Relaxed structures: F-43m SiGe(110) on Cmc21 ZrGeTe4(010)

2 cells of SiGe(110) on 1 of ZrGeTe4(010), with [1-10] along [100]; the film is strained by +2.2% and +0.3% in the plane and −0.5% along its normal. The learned potential PET-MAD placed the film on the substrate, for up to three pairs of terminations. DFT then relaxed up to 6 Å on each side of the interface, with the rest of the substrate held and the rest of the film rigid, and the same atoms of each slab alone.

The interface (Ge30H4Si24Te24Zr6), relaxed in r2SCAN+rVV10:
88
Lattice="3.9951 0 0 0 11.0912 0 0 0 61.44" pbc="T T F"
Te 0.006 10.726 6.836
Te 0.002 2.08 8.074
Te 1.993 8.044 8.431
Zr 1.999 0.023 8.957
Te 1.996 4.697 10.076
Ge 3.994 7.691 10.192
Ge 1.997 2.131 10.876
Te 0.003 10.258 10.994
Zr 0 5.552 12.101
Te 0 2.52 12.62
Te 1.998 7.613 12.952
Te 1.998 5.219 14.285
Te 1.998 10.764 14.878
Te 1.998 2.068 16.211
Te 0 8.065 16.544
Zr 0 0.006 17.062
Te 0 4.695 18.195
Ge 1.998 7.665 18.294
Ge 0 2.119 18.997
Te 1.998 10.241 19.096
Zr 1.998 5.552 20.229
Te 1.998 2.52 20.747
Te 0 7.613 21.08
Te 0 5.219 22.413
Te 0 10.764 23.006
Te 0 2.068 24.339
Te 1.998 8.065 24.671
Zr 2.002 0.006 25.162
Te 1.994 4.823 26.502
Ge 3.988 7.726 26.486
Ge 2.038 2.154 26.976
Te 3.991 10.312 27.205
Zr 3.978 5.543 28.607
Te 0.062 2.453 28.717
Te 1.863 7.763 29.375
Te 2.001 4.417 30.606
Ge 3.652 0.705 31.575
Si 1.336 7.571 31.963
Si 1.694 2.081 32.071
Ge 3.275 6.231 32.277
Ge 1.431 9.213 33.799
Si 3.451 10.62 33.752
Ge 1.534 3.452 34.03
Si 3.519 4.796 34.134
Si 1.494 7.757 35.8
Ge 3.464 0.708 35.865
Si 1.471 2.064 35.949
Ge 3.499 6.379 35.917
Ge 1.483 3.543 37.834
Si 3.481 4.91 37.835
Ge 1.483 9.089 37.834
Si 3.481 10.456 37.835
Ge 3.48 0.77 39.78
Si 1.484 2.138 39.78
Ge 3.48 6.316 39.78
Si 1.484 7.683 39.78
Ge 1.483 3.543 41.725
Si 3.481 4.91 41.726
Ge 1.483 9.089 41.725
Si 3.481 10.456 41.726
Ge 3.48 0.77 43.671
Si 1.484 2.138 43.671
Ge 3.48 6.316 43.671
Si 1.484 7.683 43.671
Ge 1.483 3.543 45.617
Si 3.481 4.91 45.617
Ge 1.483 9.089 45.617
Si 3.481 10.456 45.617
Ge 3.48 0.77 47.562
Si 1.484 2.138 47.562
Ge 3.48 6.316 47.562
Si 1.484 7.683 47.562
Ge 1.488 3.542 49.505
Si 3.485 4.912 49.508
Ge 1.488 9.087 49.505
Si 3.485 10.457 49.508
Ge 3.488 0.777 51.446
Ge 3.488 6.323 51.446
Si 1.491 2.139 51.454
Si 1.491 7.685 51.454
Ge 1.491 3.577 53.353
Si 3.489 4.902 53.366
Ge 1.491 9.122 53.353
Si 3.489 10.448 53.366
H 3.491 0.215 54.589
H 1.492 2.701 54.618
H 3.491 5.761 54.589
H 1.492 8.247 54.618

The strained slab of F-43m SiGe(110) alone (Ge24H4Si24), relaxed in r2SCAN+rVV10:
52
Lattice="3.9951 0 0 0 11.0912 0 0 0 36" pbc="T T F"
Ge 3.471 0.588 6.569
Ge 3.471 6.135 6.566
Si 1.474 1.75 7.305
Si 1.474 7.296 7.302
Si 3.473 4.957 8.715
Si 3.473 10.503 8.717
Ge 1.475 3.598 8.763
Ge 1.475 9.144 8.76
Ge 3.473 0.767 10.704
Si 1.475 2.142 10.719
Ge 3.472 6.312 10.703
Si 1.475 7.688 10.718
Ge 1.474 3.555 12.668
Si 3.472 4.922 12.669
Ge 1.474 9.1 12.668
Si 3.472 10.468 12.669
Ge 3.471 0.782 14.614
Si 1.474 2.149 14.614
Ge 3.471 6.327 14.614
Si 1.474 7.695 14.614
Ge 1.474 3.555 16.559
Si 3.472 4.922 16.56
Ge 1.474 9.1 16.559
Si 3.472 10.468 16.56
Ge 3.471 0.782 18.505
Si 1.474 2.149 18.505
Ge 3.471 6.327 18.505
Si 1.474 7.695 18.505
Ge 1.474 3.555 20.45
Si 3.472 4.922 20.451
Ge 1.474 9.1 20.45
Si 3.472 10.468 20.451
Ge 3.471 0.782 22.396
Si 1.474 2.149 22.396
Ge 3.471 6.327 22.396
Si 1.474 7.695 22.396
Ge 1.479 3.553 24.338
Si 3.476 4.923 24.342
Ge 1.479 9.099 24.338
Si 3.476 10.469 24.342
Ge 3.479 0.789 26.28
Si 1.482 2.151 26.288
Ge 3.479 6.334 26.28
Si 1.482 7.697 26.288
Ge 1.482 3.588 28.187
Si 3.48 4.914 28.199
Ge 1.482 9.134 28.187
Si 3.48 10.459 28.199
H 3.482 0.227 29.423
H 3.482 5.772 29.423
H 1.483 2.713 29.451
H 1.483 8.258 29.451
